Relaxed structures: R-3m KDyS2(0001) on I4/mcm KN3(100)

6 cells of KDyS2(0001) on 2 of KN3(100), with [1-100] along [001]; the film is strained by +0.5% and −0.8% in the plane and +0.2% along its normal. The learned potential PET-MAD placed the film on the substrate, for up to three pairs of terminations. DFT then relaxed up to 6 Å on each side of the interface, with the rest of the substrate held and the rest of the film rigid, and the same atoms of each slab alone.

The interface (18 Dy, 42 K, 72 N and 36 S atoms), relaxed in r2SCAN+rVV10:
168
Lattice="0 6.9073 0 -12.1168 0 0 0 0 53.76" pbc="T T F"
N -7.049 3.446 6.709
N -0.991 3.446 6.709
N -11.129 6.896 6.707
N -5.071 6.896 6.707
N -6.123 3.447 7.418
N -0.065 3.447 7.418
N -12.051 6.902 7.42
N -5.993 6.902 7.42
K -9.091 1.721 7.5
K -3.033 1.721 7.5
K -9.083 5.177 7.502
K -3.025 5.177 7.502
N -6.926 0.001 8.149
N -0.868 0.001 8.149
N -11.245 3.45 8.142
N -5.187 3.45 8.142
N -8.258 3.45 9.654
N -2.199 3.45 9.654
N -9.918 6.902 9.654
N -3.859 6.902 9.654
K -6.058 1.726 10.41
K 0 1.726 10.41
K -6.06 5.18 10.409
K -0.002 5.18 10.409
N -9.098 3.453 10.475
N -3.04 3.453 10.475
N -9.076 6.906 10.473
N -3.017 6.906 10.473
N -8.233 0.002 11.29
N -2.174 0.002 11.29
N -9.94 3.456 11.293
N -3.882 3.456 11.293
N -11.281 0 12.652
N -5.223 0 12.652
N -6.894 3.454 12.652
N -0.836 3.454 12.652
N -6.058 0 13.487
N 0 0 13.487
K -9.088 1.727 13.487
K -3.029 1.727 13.487
N -6.058 3.454 13.487
N 0 3.454 13.487
K -9.088 5.18 13.487
K -3.029 5.18 13.487
N -6.894 0 14.323
N -0.836 0 14.323
N -11.281 3.454 14.323
N -5.223 3.454 14.323
N -9.923 0 15.681
N -3.865 0 15.681
N -8.252 3.454 15.681
N -2.193 3.454 15.681
N -9.088 0 16.517
N -3.029 0 16.517
K -6.058 1.727 16.517
K 0 1.727 16.517
N -9.088 3.454 16.517
N -3.029 3.454 16.517
K -6.058 5.18 16.517
K 0 5.18 16.517
N -8.252 0 17.352
N -2.193 0 17.352
N -9.923 3.454 17.352
N -3.865 3.454 17.352
N -11.255 0.023 18.743
N -5.182 0.021 18.686
N -6.931 3.425 18.692
N -0.892 3.441 18.726
N -12.105 0.109 19.549
N -0.046 3.374 19.54
N -6.039 3.47 19.46
K -9.111 5.148 19.512
K -3.026 5.215 19.497
N -6.069 6.867 19.46
K -9.012 1.7 19.712
K -3.108 1.743 19.652
N -5.147 3.519 20.22
N -6.954 6.801 20.225
N -0.839 0.192 20.36
N -11.318 3.312 20.357
N -8.403 3.572 21.803
N -3.768 6.777 21.821
N -2.259 3.521 22.135
N -9.887 6.885 22.129
K -6.08 5.126 22.181
K -0.038 5.233 22.189
N -9.296 3.615 22.563
N -2.917 6.835 22.626
K -12.072 1.739 22.751
N -3.142 3.691 22.898
N -8.999 6.616 22.867
N -10.198 3.665 23.318
N -2.061 6.895 23.438
N -8.134 6.333 23.6
N -4.013 3.868 23.668
K -4.186 1.697 25.532
K -6.36 5.138 25.607
K -2.162 5.142 25.619
K -10.114 5.202 25.618
S -2.187 2.835 27.539
S -4.218 6.29 27.518
S -0.145 6.302 27.526
S -6.201 2.841 27.562
S -10.239 2.863 27.574
S -8.212 6.306 27.622
Dy -2.148 0.54 29.029
Dy -10.252 0.57 29.011
Dy -0.129 3.983 29.018
Dy -6.23 0.549 29.068
Dy -8.252 3.981 29.062
Dy -4.194 3.976 29.066
S -8.232 1.681 30.545
S -4.177 1.671 30.522
S -0.164 1.681 30.515
S -6.197 5.138 30.538
S -2.172 5.144 30.506
S -10.264 5.153 30.53
K -10.25 2.825 32.678
K -6.211 2.825 32.678
K -2.172 2.825 32.678
K -8.231 6.279 32.678
K -4.192 6.279 32.678
K -0.153 6.279 32.678
S -10.25 0.525 34.836
S -6.211 0.525 34.836
S -2.172 0.525 34.836
S -8.231 3.979 34.836
S -4.192 3.979 34.836
S -0.153 3.979 34.836
Dy -8.231 1.674 36.321
Dy -4.192 1.674 36.321
Dy -0.153 1.674 36.321
Dy -10.25 5.127 36.321
Dy -6.211 5.127 36.321
Dy -2.172 5.127 36.321
S -10.25 2.822 37.806
S -6.211 2.822 37.806
S -2.172 2.822 37.806
S -8.231 6.275 37.806
S -4.192 6.275 37.806
S -0.153 6.275 37.806
K -10.25 0.522 39.964
K -6.211 0.522 39.964
K -2.172 0.522 39.964
K -8.231 3.976 39.964
K -4.192 3.976 39.964
K -0.153 3.976 39.964
S -8.232 1.683 42.097
S -4.193 1.683 42.097
S -0.154 1.683 42.097
S -10.252 5.102 42.098
S -6.213 5.102 42.098
S -2.174 5.102 42.098
Dy -10.254 2.789 43.613
Dy -6.215 2.789 43.613
Dy -2.176 2.789 43.613
Dy -8.235 6.281 43.572
Dy -4.196 6.281 43.572
Dy -0.157 6.281 43.572
S -10.251 0.498 45.064
S -6.212 0.498 45.064
S -2.173 0.498 45.064
S -8.232 3.965 45.097
S -4.193 3.965 45.097
S -0.154 3.965 45.097
K -10.251 5.123 46.942
K -6.212 5.123 46.942
K -2.173 5.123 46.942

The strained slab of R-3m KDyS2(0001) alone (18 Dy, 18 K and 36 S atoms), relaxed in r2SCAN+rVV10:
72
Lattice="0 6.9073 0 -12.1168 0 0 0 0 34.56" pbc="T T F"
K -10.193 5.147 6.69
K -6.154 5.147 6.69
K -2.115 5.147 6.69
S -10.194 2.855 8.526
S -6.155 2.855 8.526
S -2.116 2.855 8.526
S -8.174 6.307 8.5
S -4.135 6.307 8.5
S -0.096 6.307 8.5
Dy -10.193 0.57 9.985
Dy -6.154 0.57 9.985
Dy -2.115 0.57 9.985
Dy -8.174 3.978 10.015
Dy -4.135 3.978 10.015
Dy -0.096 3.978 10.015
S -8.174 1.677 11.485
S -4.135 1.677 11.485
S -0.096 1.677 11.485
S -10.193 5.161 11.483
S -6.154 5.161 11.483
S -2.115 5.161 11.483
K -10.194 2.834 13.637
K -6.155 2.834 13.637
K -2.116 2.834 13.637
K -8.174 6.288 13.637
K -4.135 6.288 13.637
K -0.096 6.288 13.637
S -10.194 0.535 15.795
S -6.155 0.535 15.795
S -2.116 0.535 15.795
S -8.174 3.988 15.795
S -4.135 3.988 15.795
S -0.096 3.988 15.795
Dy -8.174 1.683 17.28
Dy -4.135 1.683 17.28
Dy -0.096 1.683 17.28
Dy -10.194 5.136 17.28
Dy -6.155 5.136 17.28
Dy -2.116 5.136 17.28
S -10.194 2.831 18.765
S -6.155 2.831 18.765
S -2.116 2.831 18.765
S -8.174 6.285 18.765
S -4.135 6.285 18.765
S -0.096 6.285 18.765
K -10.194 0.532 20.923
K -6.155 0.532 20.923
K -2.116 0.532 20.923
K -8.174 3.985 20.923
K -4.135 3.985 20.923
K -0.096 3.985 20.923
S -8.175 1.692 23.056
S -4.136 1.692 23.056
S -0.098 1.692 23.056
S -10.195 5.111 23.057
S -6.156 5.111 23.057
S -2.117 5.111 23.057
Dy -8.178 6.29 24.531
Dy -4.139 6.29 24.531
Dy -0.1 6.29 24.531
Dy -10.197 2.798 24.572
Dy -6.158 2.798 24.572
Dy -2.119 2.798 24.572
S -10.195 0.507 26.023
S -6.156 0.507 26.023
S -2.117 0.507 26.023
S -8.175 3.974 26.056
S -4.136 3.974 26.056
S -0.097 3.974 26.056
K -10.194 5.132 27.901
K -6.155 5.132 27.901
K -2.116 5.132 27.901
